Relaxed structures from a DFT study of randomly placed Pt vacancies in PtSi (Pnma); 12.0 per 100 lattice sites, or 24% of the Pt sites

They can include metastable forms, forms that only their symmetry keeps from distorting, and reference structures, such as a clean host or a free molecule. Many lattices were held, and may come from another functional. Learned potentials proposed many of the starting structures, and made any amorphous part.

A periodic cell (76 Pt and 100 Si atoms), relaxed in PBEsol with the lattice free:
176
Lattice="5.3645 3.4514 -12.0183 10.8522 6.822 6.0441 5.4114 -13.673 0.0629" pbc="T T T"
Si 7.057 -0.909 -11.464
Pt 10.743 -5.914 -10.95
Pt 10.73 -9.224 -10.657
Pt 8.074 0.919 -10.169
Pt 8.129 4.496 -10.155
Pt 8.097 -2.61 -10.128
Si 9.841 -0.809 -9.481
Si 9.884 6.038 -9.477
Si 9.928 -4.377 -9.397
Si 4.45 2.739 -9.36
Si 9.578 2.748 -9.353
Si 9.9 -7.457 -9.236
Si 6.206 -2.502 -8.782
Si 11.841 -2.503 -8.507
Si 6.341 0.92 -8.502
Si 11.787 0.951 -8.468
Si 11.725 4.41 -8.548
Si 12.994 -5.373 -8.014
Si 7.079 4.423 -7.992
Pt 8.154 -4.488 -7.845
Pt 8.049 -0.779 -7.84
Pt 13.538 -0.684 -7.775
Pt 13.493 5.847 -7.821
Pt 11.038 -4.29 -7.179
Pt 10.757 -0.859 -7.15
Pt 16.21 2.6 -7.185
Pt 5.501 2.688 -7.207
Pt 10.758 2.69 -7.204
Pt 10.783 6.337 -7.226
Pt 16.357 -1.029 -7.097
Pt 5.352 -0.836 -7.075
Si 9.457 -6.458 -6.968
Si 8.947 -9.692 -6.566
Si 9.102 4.464 -6.614
Si 9.039 -2.639 -6.51
Si 8.995 1.07 -6.542
Si 14.372 1.188 -6.514
Si 14.281 -6.331 -6.361
Si 3.777 1 -6.436
Si 14.602 4.313 -6.34
Si 19.791 -2.448 -6.103
Si 12.307 -7.777 -5.984
Si 7.509 -7.692 -5.951
Si 14.51 -2.232 -6.038
Si 12.584 2.632 -5.673
Si 14.03 8.185 -5.658
Si 7.137 -4.424 -5.561
Si 12.882 -3.952 -5.601
Si 7.245 2.541 -5.59
Si 18.021 2.489 -5.591
Si 12.632 6.223 -5.599
Si 7.091 -0.879 -5.496
Si 12.555 -0.844 -5.446
Si 17.803 -1.271 -5.221
Pt 10.852 -6.088 -4.948
Pt 10.751 0.925 -4.887
Pt 16.162 0.931 -4.85
Pt 10.84 4.579 -4.913
Pt 10.818 -9.548 -4.771
Pt 5.391 -2.642 -4.801
Pt 10.936 -2.589 -4.841
Pt 16.154 7.665 -4.71
Pt 8.14 4.35 -4.305
Pt 8.034 -6.102 -4.177
Pt 13.687 -5.697 -4.168
Pt 8.151 -2.62 -4.176
Pt 2.668 0.833 -4.223
Pt 8.027 0.797 -4.156
Pt 13.533 4.352 -4.153
Pt 8.092 -9.327 -4.134
Pt 18.891 0.595 -4.148
Pt 13.449 0.927 -4.063
Si 14.971 -1.069 -3.927
Si 18.429 -4.259 -3.746
Si 9.882 -7.727 -3.491
Si 9.836 -4.365 -3.543
Si 4.417 -0.76 -3.52
Si 9.872 -0.844 -3.491
Si 4.415 2.368 -3.536
Si 15.278 2.688 -3.485
Si 15.265 5.865 -3.461
Si 15.44 -7.318 -3.441
Si 4.49 -4.497 -3.447
Si 9.913 2.724 -3.432
Si 15.419 -4.32 -3.313
Si 16.971 -2.46 -3.239
Si 6.214 0.795 -2.7
Si 11.841 -5.944 -2.621
Si 6.294 -5.847 -2.647
Si 11.918 -2.483 -2.626
Si 6.346 -9.379 -2.53
Si 11.859 -9.424 -2.506
Si 17.289 -5.955 -2.488
Si 6.34 -2.705 -2.48
Si 17.191 0.666 -2.496
Si 11.705 1.154 -2.464
Si 11.742 4.069 -2.481
Pt 13.554 -7.612 -1.874
Pt 13.656 -0.927 -1.889
Pt 8.149 2.555 -1.909
Pt 8.01 -11.156 -1.842
Pt 2.772 -4.398 -1.806
Pt 8.034 -4.301 -1.82
Pt 13.483 -4.179 -1.797
Pt 8.098 -0.882 -1.813
Pt 2.574 -0.783 -1.79
Pt 13.517 6.13 -1.769
Pt 8.142 -7.715 -1.74
Pt 13.526 2.531 -1.719
Pt 5.354 -7.596 -1.267
Pt 5.166 -11.081 -1.156
Pt 10.796 -4.269 -1.163
Pt 16.4 -1.131 -1.177
Pt 10.835 -0.67 -1.208
Pt 5.409 2.537 -1.152
Pt 16.261 2.546 -1.154
Pt 10.847 -7.685 -1.149
Pt 5.346 -0.949 -1.131
Pt 10.771 5.741 -1.089
Pt 16.166 -4.295 -0.976
Si 3.627 -6.155 -0.467
Si 3.67 -2.605 -0.495
Si 9.07 0.954 -0.473
Si 9.24 -9.465 -0.374
Si 9.112 -5.965 -0.388
Si 14.523 -5.985 -0.394
Si 9.118 -2.55 -0.428
Si 14.855 0.701 -0.371
Si 8.997 4.17 -0.424
Si 14.471 4.274 -0.369
Si 14.433 -2.537 -0.266
Si 3.841 0.873 -0.325
Si 6.857 -4.232 0.322
Si 7.07 -11.115 0.397
Si 18.044 -4.267 0.403
Si 7.193 -7.72 0.545
Si 12.639 -1.006 0.472
Si 1.651 -0.765 0.534
Si 7.125 -0.802 0.512
Si 12.387 2.51 0.453
Si 12.561 5.895 0.503
Si 12.525 -7.757 0.584
Si 12.528 -4.033 0.593
Si 6.348 2.565 1.013
Pt 5.454 -6.027 1.167
Pt 5.407 -2.411 1.246
Pt 10.854 0.726 1.231
Pt 10.83 -6.162 1.313
Pt 16.15 -2.624 1.335
Pt 10.86 -2.42 1.268
Pt 10.762 4.276 1.295
Pt 16.178 -6.221 1.356
Pt 8.187 -9.56 1.796
Pt 8.139 -2.669 1.836
Pt 13.649 0.738 1.812
Pt 8.055 0.967 1.764
Pt 8.164 -5.794 1.878
Pt 13.498 -5.818 1.898
Pt 7.952 4.163 1.896
Pt 13.491 4.186 1.967
Si 9.907 2.493 2.609
Si 10.061 -4.262 2.662
Si 15.112 -4.296 2.674
Si 14.835 -1.148 2.727
Si 9.562 -0.857 2.748
Si 9.577 -7.783 2.765
Si 14.808 -7.714 2.883
Si 11.886 0.775 3.513
Si 17.038 -6.073 3.627
Si 11.719 4.307 3.602
Si 11.689 -8.821 3.661
Si 11.965 -6.282 3.696
Si 12.246 -2.607 3.785
Pt 10.867 2.497 4.917
Pt 10.457 5.91 5.015
Si 14.372 -2.473 5.404

A periodic cell (76 Pt and 100 Si atoms), relaxed in PBEsol with the lattice free:
176
Lattice="5.4004 3.4499 -11.961 10.8774 6.8253 5.9959 5.4168 -13.6583 0.0513" pbc="T T T"
Si 7.107 -0.916 -11.401
Pt 10.777 -5.897 -10.907
Pt 10.793 -9.236 -10.652
Pt 8.128 -2.623 -10.066
Pt 8.113 0.907 -10.112
Pt 8.228 4.525 -10.107
Si 9.935 -4.376 -9.35
Si 9.893 -0.826 -9.429
Si 4.442 2.7 -9.387
Si 9.972 6.077 -9.415
Si 9.581 2.714 -9.295
Si 9.944 -7.491 -9.214
Si 6.213 -2.513 -8.758
Si 6.361 0.945 -8.466
Si 11.878 -2.574 -8.422
Si 11.831 0.936 -8.415
Si 11.888 4.463 -8.354
Si 7.13 4.479 -7.961
Si 12.612 -5.947 -7.937
Pt 8.161 -4.513 -7.799
Pt 8.079 -0.775 -7.8
Pt 13.582 -0.72 -7.726
Pt 13.586 6.072 -7.684
Pt 10.805 2.704 -7.186
Pt 5.521 2.763 -7.221
Pt 10.851 6.386 -7.169
Pt 11.016 -4.357 -7.121
Pt 16.396 -1.061 -7.054
Pt 10.794 -0.873 -7.123
Pt 5.373 -0.835 -7.064
Pt 16.238 2.613 -7.147
Si 9.403 -6.52 -6.932
Si 8.992 -9.566 -6.6
Si 9.161 4.509 -6.623
Si 14.503 -5.871 -6.528
Si 9.04 -2.641 -6.481
Si 3.85 1.027 -6.454
Si 9.017 1.084 -6.525
Si 14.418 1.162 -6.493
Si 14.644 4.34 -6.31
Si 19.863 -2.465 -6.128
Si 14.562 -2.27 -5.967
Si 14.194 8.014 -5.987
Si 7.425 -7.683 -5.859
Si 12.493 -7.6 -5.937
Si 12.64 2.61 -5.654
Si 12.883 -3.959 -5.627
Si 18.081 2.482 -5.588
Si 7.275 2.592 -5.593
Si 7.135 -4.405 -5.519
Si 7.099 -0.86 -5.469
Si 12.587 -0.868 -5.41
Si 12.591 6.253 -5.389
Si 17.866 -1.3 -5.201
Pt 10.806 -6.136 -4.925
Pt 10.783 0.93 -4.886
Pt 10.858 4.546 -4.892
Pt 10.852 -9.467 -4.802
Pt 5.404 -2.618 -4.779
Pt 10.936 -2.596 -4.83
Pt 16.215 0.907 -4.849
Pt 16.221 7.656 -4.751
Pt 13.637 -5.824 -4.264
Pt 8.168 4.43 -4.31
Pt 18.955 0.578 -4.162
Pt 2.717 0.899 -4.249
Pt 8.112 -9.341 -4.132
Pt 8.024 -6.076 -4.138
Pt 8.156 -2.604 -4.138
Pt 8.047 0.826 -4.149
Pt 13.572 4.329 -4.134
Si 18.489 -4.365 -4.034
Pt 13.49 0.9 -4.046
Si 15.065 -1.083 -3.865
Si 9.865 -7.734 -3.452
Si 9.853 -4.364 -3.528
Si 15.419 -4.391 -3.456
Si 9.879 -0.831 -3.49
Si 4.443 -0.715 -3.513
Si 4.47 2.417 -3.541
Si 15.334 2.673 -3.493
Si 15.318 5.868 -3.491
Si 10.054 6.338 -3.505
Si 4.485 -4.464 -3.43
Si 9.937 2.71 -3.42
Si 17.04 -2.573 -3.242
Si 6.239 0.823 -2.679
Si 11.838 -5.942 -2.606
Si 17.351 -5.925 -2.579
Si 6.285 -5.799 -2.616
Si 11.929 -2.491 -2.63
Si 6.366 -9.372 -2.535
Si 11.892 -9.389 -2.538
Si 17.237 0.657 -2.514
Si 11.73 1.155 -2.46
Si 11.772 4.055 -2.471
Si 6.353 -2.7 -2.45
Pt 13.577 -7.588 -1.868
Pt 13.531 -4.198 -1.904
Pt 13.657 -0.927 -1.882
Pt 8.175 2.579 -1.904
Pt 8.054 -11.133 -1.846
Pt 8.056 -4.296 -1.788
Pt 8.116 -0.855 -1.788
Pt 2.619 -0.755 -1.786
Pt 13.567 6.156 -1.803
Pt 8.153 -7.714 -1.72
Pt 13.563 2.535 -1.733
Pt 5.376 -7.577 -1.273
Pt 5.174 -11.054 -1.167
Pt 10.831 -4.245 -1.151
Pt 16.406 -1.125 -1.213
Pt 10.851 -0.672 -1.209
Pt 16.298 2.545 -1.166
Pt 10.866 -7.7 -1.137
Pt 16.237 -4.235 -1.104
Pt 5.368 -0.935 -1.111
Pt 5.444 2.591 -1.142
Pt 10.818 5.767 -1.125
Si 3.617 -6.181 -0.46
Si 14.581 -5.929 -0.454
Si 3.691 -2.608 -0.501
Si 9.079 0.971 -0.46
Si 9.128 -5.965 -0.37
Si 9.128 -2.539 -0.416
Si 14.875 0.709 -0.397
Si 9.052 4.193 -0.445
Si 14.513 4.292 -0.403
Si 9.242 -9.445 -0.346
Si 14.446 -2.574 -0.311
Si 3.903 0.901 -0.325
Si 18.132 -4.204 0.257
Si 7.08 -11.096 0.383
Si 6.888 -4.252 0.363
Si 12.43 2.524 0.439
Si 12.644 -1.004 0.465
Si 12.617 5.935 0.471
Si 7.199 -7.729 0.557
Si 12.586 -7.719 0.556
Si 12.586 -3.999 0.565
Si 7.132 -0.776 0.555
Si 1.714 -0.743 0.552
Si 6.385 2.611 1.025
Pt 5.457 -6.041 1.167
Pt 5.417 -2.421 1.248
Pt 10.863 0.756 1.219
Pt 10.864 -6.148 1.279
Pt 16.25 -6.139 1.269
Pt 16.199 -2.591 1.266
Pt 10.884 -2.434 1.287
Pt 10.818 4.29 1.257
Pt 8.189 -9.56 1.84
Pt 8.155 -2.656 1.85
Pt 13.682 0.732 1.788
Pt 8.062 1.01 1.822
Pt 8.186 -5.881 1.933
Pt 13.551 -5.788 1.855
Pt 8.02 4.194 1.873
Pt 13.543 4.212 1.933
Si 15.154 -4.257 2.618
Si 9.931 2.534 2.599
Si 9.626 -7.813 2.731
Si 10.059 -4.295 2.653
Si 14.955 -1.087 2.657
Si 9.578 -0.843 2.729
Si 14.932 -7.656 2.795
Si 17.13 -5.993 3.534
Si 11.91 0.767 3.487
Si 11.78 -8.775 3.646
Si 11.794 4.316 3.566
Si 12.021 -6.254 3.66
Si 12.161 -2.626 3.728
Pt 13.646 2.422 4.203
Pt 10.902 2.509 4.884
Pt 10.62 5.982 4.932
Si 14.4 -2.444 5.314

A periodic cell (76 Pt and 100 Si atoms), relaxed in PBEsol with the lattice free:
176
Lattice="-5.4554 3.4421 11.8965 10.9429 -6.8376 5.9489 10.8734 10.1709 0.0286" pbc="T T T"
Pt 0.041 0.618 1.172
Pt 5.396 4.396 1.162
Pt 8.192 4.21 1.81
Pt 2.749 0.922 1.882
Pt 8.197 7.603 1.865
Pt 13.566 7.672 1.872
Si 9.939 2.699 2.413
Si 4.52 2.546 2.466
Si 9.981 5.926 2.529
Si 4.455 -0.835 2.581
Si 9.973 9.07 2.552
Si 4.289 5.896 2.947
Si 6.637 0.791 3.335
Si 11.743 4.403 3.288
Si 6.538 -2.533 3.42
Si 11.745 7.614 3.418
Si 6.333 4.452 3.48
Si 6.3 7.406 3.53
Si 0.959 0.983 3.563
Pt 8.28 -1.041 4.079
Pt 8.192 2.482 4.102
Pt 13.513 5.876 4.113
Pt 2.528 -0.821 4.177
Pt 13.635 2.398 4.162
Pt 2.69 2.697 4.224
Pt 8.154 5.956 4.168
Pt 8.277 9.558 4.173
Pt 10.961 -0.881 4.829
Pt 5.423 -0.759 4.818
Pt 16.387 2.301 4.813
Pt 5.472 2.613 4.757
Pt 10.915 2.683 4.811
Pt 16.397 5.913 4.8
Si 3.833 4.663 5.271
Si 9.217 0.783 5.426
Si -1.658 1.178 5.365
Si 9.319 7.744 5.352
Si 9.107 -2.814 5.528
Si 14.656 0.641 5.49
Si 3.654 0.885 5.504
Si 20.105 4.113 5.527
Si 14.578 4.194 5.474
Si 9.195 4.298 5.499
Si 14.451 7.623 5.652
Si 12.788 -4.357 6.162
Si 1.314 -0.77 6.267
Si 7.322 -4.096 6.363
Si 7.267 -1.023 6.412
Si 7.206 2.539 6.416
Si 1.776 2.598 6.418
Si 7.234 6.036 6.394
Si 1.834 6.068 6.379
Si 12.66 6.171 6.419
Si 7.142 9.469 6.447
Si 12.646 -0.945 6.477
Si 18.124 2.505 6.517
Si 12.665 2.606 6.463
Pt 5.438 4.489 7.014
Pt 10.896 -2.752 7.113
Pt 5.496 -2.589 7.099
Pt 16.397 0.607 7.111
Pt 5.443 0.939 7.109
Pt 10.965 0.885 7.126
Pt -0.055 1.097 7.062
Pt -0.033 4.109 7.085
Pt 16.36 4.159 7.092
Pt 10.893 4.507 7.132
Pt 5.4 7.467 7.078
Pt 10.878 7.55 7.138
Pt 2.677 0.685 7.777
Pt 8.215 0.702 7.786
Pt 8.143 4.229 7.844
Pt 2.74 4.337 7.806
Pt 13.626 4.425 7.827
Pt 19.112 4.415 7.84
Pt 8.127 7.828 7.841
Pt 13.627 -2.583 7.871
Pt 13.682 0.782 7.865
Pt 2.711 7.975 7.889
Si 9.925 -1.005 8.369
Si 4.456 -0.921 8.42
Si 4.509 2.698 8.438
Si 4.571 9.342 8.431
Si 15.4 2.489 8.469
Si 9.981 2.623 8.461
Si 15.253 5.973 8.541
Si 9.896 9.492 8.499
Si 9.58 6.019 8.645
Si -1.127 2.567 8.658
Si 9.966 -4.459 8.914
Si 4.828 5.969 8.866
Si 6.655 -2.667 9.227
Si 6.595 11.085 9.242
Si 11.788 -2.805 9.439
Si 6.412 0.808 9.411
Si 17.333 4.236 9.429
Si 1.002 4.305 9.427
Si 11.756 7.806 9.398
Si 0.949 0.593 9.462
Si 11.912 0.787 9.462
Si 11.903 4.392 9.462
Si 6.652 4.494 9.746
Si 6.675 7.475 9.859
Pt 2.707 -1.095 10.031
Pt 8.246 -1.127 10.074
Pt 8.194 2.487 10.106
Pt 2.771 2.557 10.089
Pt 13.639 2.639 10.122
Pt 2.868 6.169 10.077
Pt 8.168 9.529 10.134
Pt 5.492 -1.017 10.728
Pt 11.014 -0.99 10.74
Pt 10.889 2.534 10.747
Pt 16.366 6.002 10.707
Pt 0.075 6.148 10.729
Pt 5.399 9.417 10.741
Pt 0.056 2.442 10.762
Pt 16.384 2.373 10.753
Pt 5.465 2.609 10.768
Pt 10.777 6.071 10.751
Pt 5.46 12.483 10.768
Si 9.429 -3.01 11.104
Si -1.739 4.197 11.224
Si 14.604 0.675 11.395
Si 8.97 4.433 11.418
Si 9.06 7.705 11.415
Si 3.612 7.999 11.424
Si 3.616 0.739 11.514
Si 9.141 0.697 11.453
Si 3.641 4.387 11.508
Si 14.538 4.458 11.504
Si 14.668 7.514 11.507
Si 3.67 10.924 11.527
Si 9.105 11.206 11.472
Si 7.074 5.99 11.908
Si 1.635 9.336 12.04
Si -3.575 2.649 12.173
Si 7.39 -4.369 12.27
Si 1.717 -0.757 12.307
Si 12.638 5.734 12.308
Si 7.201 -1.088 12.408
Si 7.185 2.459 12.448
Si 12.665 2.682 12.427
Si 1.836 5.824 12.417
Si 1.929 2.592 12.487
Si 6.923 9.377 12.612
Pt 10.91 0.773 13.03
Pt 0.086 4.223 13.03
Pt 16.407 4.333 13.03
Pt 5.44 4.403 13.024
Pt 5.387 0.641 13.063
Pt 0.13 0.896 13.1
Pt 10.898 4.203 13.073
Pt 10.845 7.732 13.064
Pt 8.078 7.52 13.672
Pt 13.566 7.566 13.654
Pt 8.211 -2.698 13.821
Pt 8.171 0.669 13.785
Pt 8.169 4.203 13.758
Si 3.982 2.513 13.879
Si 15.392 6.095 14.343
Si 4.444 -1.157 14.399
Si 9.961 5.926 14.435
Si 9.885 9.385 14.43
Si 9.914 -0.946 14.515
Si 10.022 2.423 14.563
Si 6.345 -2.722 15.232
Si 6.305 0.8 15.324
Si 12.097 4.052 15.278
Si 6.321 4.262 15.317
Si 11.926 7.617 15.409
Si 12.105 1.353 15.668
Pt 13.637 5.829 16.024
Pt 8.225 2.367 16.082
Pt 5.378 -0.957 16.647
Si 9.102 0.569 17.343

A periodic cell (76 Pt and 100 Si atoms), relaxed in PBEsol with the lattice free:
176
Lattice="-5.4492 3.4351 11.9053 10.9339 -6.8347 5.9581 10.8654 10.1657 0.0261" pbc="T T T"
Pt 0.032 0.62 1.173
Pt 5.393 4.398 1.162
Pt 8.195 4.227 1.781
Pt 2.75 0.922 1.871
Pt 8.186 7.596 1.854
Pt 13.529 7.66 1.862
Si 9.937 2.722 2.413
Si 4.527 2.54 2.462
Si 9.997 5.909 2.494
Si 9.953 9.058 2.539
Si 4.45 -0.839 2.571
Si 4.287 5.887 2.954
Si 6.648 0.789 3.328
Si 11.717 4.359 3.333
Si 6.528 -2.534 3.412
Si 6.349 4.439 3.472
Si 6.286 7.378 3.528
Si 11.734 7.649 3.453
Si 0.957 0.977 3.553
Pt 8.273 -1.044 4.071
Pt 8.188 2.499 4.098
Pt 13.469 5.876 4.123
Pt 2.537 -0.811 4.177
Pt 13.609 2.414 4.164
Pt 2.697 2.68 4.22
Pt 8.168 5.948 4.166
Pt 8.268 9.556 4.169
Pt 10.951 -0.885 4.836
Pt 5.424 -0.76 4.815
Pt 16.357 2.327 4.815
Pt 5.474 2.604 4.76
Pt 16.365 5.922 4.799
Pt 10.899 2.641 4.851
Si -1.595 1.183 5.309
Si 3.847 4.65 5.271
Si 9.203 0.78 5.431
Si 9.302 7.745 5.359
Si 9.106 -2.812 5.524
Si 14.638 0.654 5.494
Si 3.668 0.883 5.515
Si 20.078 4.131 5.529
Si 14.553 4.201 5.487
Si 9.194 4.293 5.514
Si 14.435 7.621 5.658
Si 12.795 -4.355 6.156
Si 7.317 -4.099 6.348
Si 1.337 -0.784 6.28
Si 7.265 -1.03 6.411
Si 7.204 2.535 6.427
Si 1.795 2.59 6.419
Si 7.24 6.025 6.39
Si 1.846 6.055 6.387
Si 12.644 6.166 6.43
Si 7.141 9.48 6.442
Si 12.643 -0.948 6.484
Si 18.094 2.506 6.526
Si 12.653 2.602 6.487
Pt -0.036 1.097 7.047
Pt 5.449 4.486 7.022
Pt 10.886 -2.755 7.12
Pt 5.494 -2.594 7.101
Pt 16.381 0.618 7.112
Pt 5.449 0.927 7.127
Pt 10.953 0.867 7.149
Pt -0.017 4.095 7.101
Pt 16.337 4.177 7.105
Pt 5.406 7.458 7.087
Pt 10.87 7.546 7.143
Pt 10.884 4.498 7.156
Pt 2.69 0.674 7.785
Pt 8.206 0.691 7.796
Pt 2.753 4.318 7.807
Pt 13.609 4.43 7.846
Pt 19.086 4.414 7.843
Pt 8.13 7.829 7.814
Pt 13.618 -2.592 7.873
Pt 13.674 0.779 7.877
Pt 8.141 4.217 7.862
Pt 2.718 7.973 7.894
Si 9.922 -1.015 8.386
Si 4.464 -0.935 8.434
Si 4.582 9.345 8.426
Si 15.39 2.491 8.48
Si 9.976 2.609 8.482
Si 4.532 2.695 8.452
Si 9.898 9.498 8.473
Si 15.223 5.99 8.557
Si -1.115 2.535 8.669
Si 9.558 6.022 8.66
Si 9.959 -4.452 8.904
Si 4.869 5.963 8.888
Si 6.681 -2.689 9.215
Si 6.589 11.092 9.238
Si 11.785 -2.814 9.448
Si 6.413 0.771 9.439
Si 17.313 4.235 9.443
Si 1.019 4.285 9.437
Si 11.736 7.808 9.409
Si 0.957 0.578 9.466
Si 11.911 0.776 9.483
Si 11.885 4.395 9.489
Si 6.667 4.486 9.781
Si 6.698 7.512 9.876
Pt 2.71 -1.108 10.039
Pt 8.247 -1.137 10.088
Pt 2.779 2.541 10.095
Pt 8.192 2.467 10.125
Pt 13.632 2.641 10.138
Pt 2.884 6.155 10.066
Pt 8.18 9.547 10.074
Pt 5.501 -1.074 10.748
Pt 16.361 6.013 10.712
Pt 0.089 6.13 10.737
Pt 5.405 9.436 10.741
Pt 11.015 -1.005 10.76
Pt 0.058 2.422 10.773
Pt 16.375 2.362 10.762
Pt 10.887 2.526 10.77
Pt 5.468 2.586 10.784
Pt 10.748 6.082 10.765
Pt 5.443 12.48 10.771
Si 9.423 -3.011 11.143
Si -1.732 4.174 11.23
Si 14.596 0.678 11.42
Si 8.965 4.424 11.432
Si 9.027 7.749 11.423
Si 3.609 8.003 11.399
Si 3.624 0.723 11.526
Si 9.144 0.68 11.476
Si 3.649 4.378 11.505
Si 14.524 4.467 11.508
Si 14.635 7.487 11.518
Si 3.64 10.914 11.513
Si 9.086 11.168 11.48
Si 7.071 5.996 11.93
Si 1.62 9.334 12.016
Si -3.582 2.635 12.181
Si 7.405 -4.387 12.266
Si 1.725 -0.753 12.319
Si 12.616 5.739 12.314
Si 7.203 -1.109 12.436
Si 12.657 2.685 12.446
Si 1.854 5.814 12.417
Si 7.183 2.449 12.466
Si 1.929 2.561 12.491
Si 6.612 9.388 12.847
Pt 0.1 4.211 13.034
Pt 16.394 4.343 13.03
Pt 5.435 4.402 13.033
Pt 5.397 0.62 13.073
Pt 10.912 0.755 13.052
Pt 0.115 0.874 13.108
Pt 10.887 4.204 13.09
Pt 10.82 7.742 13.073
Pt 8.043 7.552 13.677
Pt 13.545 7.567 13.67
Pt 8.215 -2.729 13.837
Pt 8.176 0.663 13.803
Pt 8.161 4.2 13.769
Si 3.986 2.498 13.882
Si 4.465 -1.187 14.405
Si 9.933 5.937 14.438
Si 15.374 6.094 14.353
Si 9.844 9.379 14.442
Si 9.907 -0.963 14.54
Si 10.03 2.417 14.583
Si 6.352 -2.729 15.249
Si 6.307 0.794 15.336
Si 12.076 4.066 15.297
Si 6.31 4.25 15.325
Si 11.9 7.627 15.413
Si 12.097 1.334 15.678
Pt 13.615 5.844 16.038
Pt 8.224 2.371 16.092
Pt 5.388 -0.961 16.665
Si 9.11 0.571 17.352

A periodic cell (76 Pt and 100 Si atoms), relaxed in PBEsol with the lattice free:
176
Lattice="-10.8374 -3.4013 -6.0478 -5.353 6.8429 11.9455 -0.0522 13.6761 -5.9897" pbc="T T T"
Pt -10.761 7.916 -10.839
Si -11.488 9.782 -9.329
Si -9.566 7.676 -8.709
Si -9.975 4.283 -8.495
Si -9.107 9.941 -8.173
Pt -8.068 5.877 -7.659
Pt -10.905 2.366 -7.302
Pt -10.853 6.177 -7.262
Pt -5.603 9.559 -7.189
Si -12.335 11.175 -6.588
Si -7.29 7.81 -6.469
Si -7.425 11.043 -6.414
Si -8.901 12.889 -6.062
Si -9.079 9.332 -5.748
Si -3.793 13.093 -5.503
Si -8.938 -0.564 -5.395
Si -9.17 2.374 -5.427
Si -9.276 5.813 -5.425
Si -3.829 9.586 -5.441
Pt -10.928 0.799 -4.966
Pt -10.601 11.281 -4.973
Pt -10.703 7.698 -4.873
Pt -5.575 11.442 -4.896
Pt -5.555 7.778 -4.841
Pt -10.781 -2.08 -4.73
Pt -5.517 3.988 -4.744
Pt -13.469 11.233 -4.286
Pt -2.809 7.73 -4.171
Si -7.054 9.599 -4.173
Pt -2.732 11.303 -4.144
Si -6.914 -0.769 -3.823
Si -6.522 5.881 -3.721
Si -11.47 2.698 -3.585
Si -9.391 4.175 -3.63
Si -11.533 5.753 -3.643
Si -11.656 9.513 -3.594
Si -1.015 9.567 -3.494
Si -11.756 12.868 -3.527
Si -6.366 13.152 -3.387
Si -6.84 2.484 -3.303
Si -11.374 -0.462 -3.024
Si -9.652 11.197 -2.765
Si -4.451 14.533 -2.805
Si -9.576 7.691 -2.704
Si -9.6 14.494 -2.745
Si -4.848 0.421 -2.509
Si -4.649 7.777 -2.537
Si -4.518 11.374 -2.508
Si -4.582 3.963 -2.426
Pt -8.075 9.499 -2.055
Pt -8.143 5.733 -2.009
Pt -13.462 5.985 -2.014
Pt -13.549 12.924 -2.014
Pt -13.493 9.482 -1.944
Pt -2.654 12.991 -1.872
Pt -2.76 2.396 -1.805
Pt -2.794 6.091 -1.845
Pt -2.747 9.375 -1.845
Pt -8.099 12.792 -1.804
Si -9.837 0.783 -1.477
Pt -10.786 5.996 -1.317
Pt -10.846 16.265 -1.318
Pt -5.474 5.862 -1.222
Pt -10.767 9.482 -1.248
Pt -10.835 12.963 -1.175
Pt -5.393 16.109 -1.165
Pt -5.414 9.604 -1.119
Pt -5.514 2.061 -0.955
Si -7.244 3.836 -0.735
Si -12.376 4.207 -0.677
Si -7.1 7.686 -0.701
Si -12.477 7.714 -0.635
Si -1.678 11.233 -0.557
Si -12.461 0.844 -0.546
Si -1.873 4.154 -0.543
Si -12.506 11.216 -0.533
Si -7.124 14.524 -0.529
Si -1.454 7.678 -0.438
Si -12.724 14.527 -0.354
Si -7.217 11.098 -0.293
Si -1.788 0.976 -0.157
Si -9.147 2.564 0.11
Si -14.391 5.928 0.33
Si -3.729 12.929 0.292
Si -6.915 0.568 0.435
Si -9.025 5.891 0.364
Si -3.681 5.857 0.439
Si -3.595 9.43 0.446
Si -14.466 9.48 0.415
Si -9.125 16.25 0.433
Si -3.615 16.377 0.434
Si -9.01 9.618 0.462
Si -9.112 12.74 0.522
Si -14.457 13.12 0.497
Si -14.594 16.683 0.559
Si -3.958 1.947 0.97
Pt -10.67 4.256 1.035
Pt -10.788 7.675 1.005
Pt -10.674 0.746 1.066
Pt -5.628 4.045 1.077
Pt -5.36 7.642 1.087
Pt -10.778 11.159 1.221
Pt -5.402 11.242 1.209
Pt -5.429 14.469 1.164
Pt -11.048 14.824 1.193
Pt -13.447 4.071 1.66
Pt -2.508 7.636 1.737
Pt -8.112 7.716 1.733
Pt -2.633 11.228 1.745
Si -7.283 2.502 1.83
Pt -2.803 4.039 1.761
Pt -13.496 7.733 1.758
Pt -13.528 11.285 1.758
Pt -8.213 18.013 1.821
Pt -8.226 14.495 1.872
Si -6.463 5.858 2.342
Si -11.695 2.443 2.366
Si -11.764 5.968 2.405
Si -6.372 9.425 2.424
Si -6.452 16.243 2.536
Si -11.722 9.378 2.63
Si -6.502 12.812 2.558
Si -11.752 13.006 2.609
Si -12.24 16.419 2.591
Si -4.587 4.108 3.327
Si -9.746 4.307 3.277
Si -4.379 7.626 3.348
Si -15.194 4.446 3.394
Si -15.293 7.404 3.426
Si -9.913 7.971 3.411
Si -4.387 11.156 3.441
Si -4.433 14.603 3.437
Si -4.439 18.006 3.379
Si -10.137 18.297 3.441
Si -9.901 11.126 3.496
Si -10.009 14.466 3.555
Pt -13.46 2.36 3.957
Pt -2.45 5.938 4
Pt -2.567 2.509 4.128
Pt -8.092 2.626 4.058
Pt -8.082 5.911 4.072
Pt -13.486 5.962 4.102
Pt -8.142 9.454 4.108
Pt -13.471 9.619 4.206
Pt -8.26 12.804 4.231
Pt -8.202 16.332 4.178
Pt -10.8 6.169 4.699
Pt -5.373 9.355 4.742
Pt -5.288 5.939 4.774
Pt -5.419 12.88 4.837
Pt -5.434 16.337 4.862
Si -11.762 11.099 5.023
Si -12.667 4.16 5.508
Si -7.088 4.256 5.495
Si -7.136 7.668 5.473
Si -7.177 11.128 5.544
Si -7.238 14.593 5.526
Si -7.158 18.091 5.54
Si -12.602 7.811 5.555
Si -9.119 9.378 6.323
Si -3.486 5.664 6.391
Si -9.179 6.007 6.405
Si -9.381 12.765 6.425
Pt -10.941 4.27 7.098
Pt -5.355 7.718 7.091
Pt -10.86 7.87 7.123
Pt -5.361 11.068 7.063
Pt -5.413 14.598 7.148
Pt -5.343 4.269 7.159
Pt -8.126 7.652 7.767
Pt -8.129 11.098 7.819
Si -6.401 12.802 8.436
Si -6.339 6.043 8.529
Si -6.312 9.372 8.653
Pt -8.168 6.077 10.157
Pt -5.37 6.221 10.834
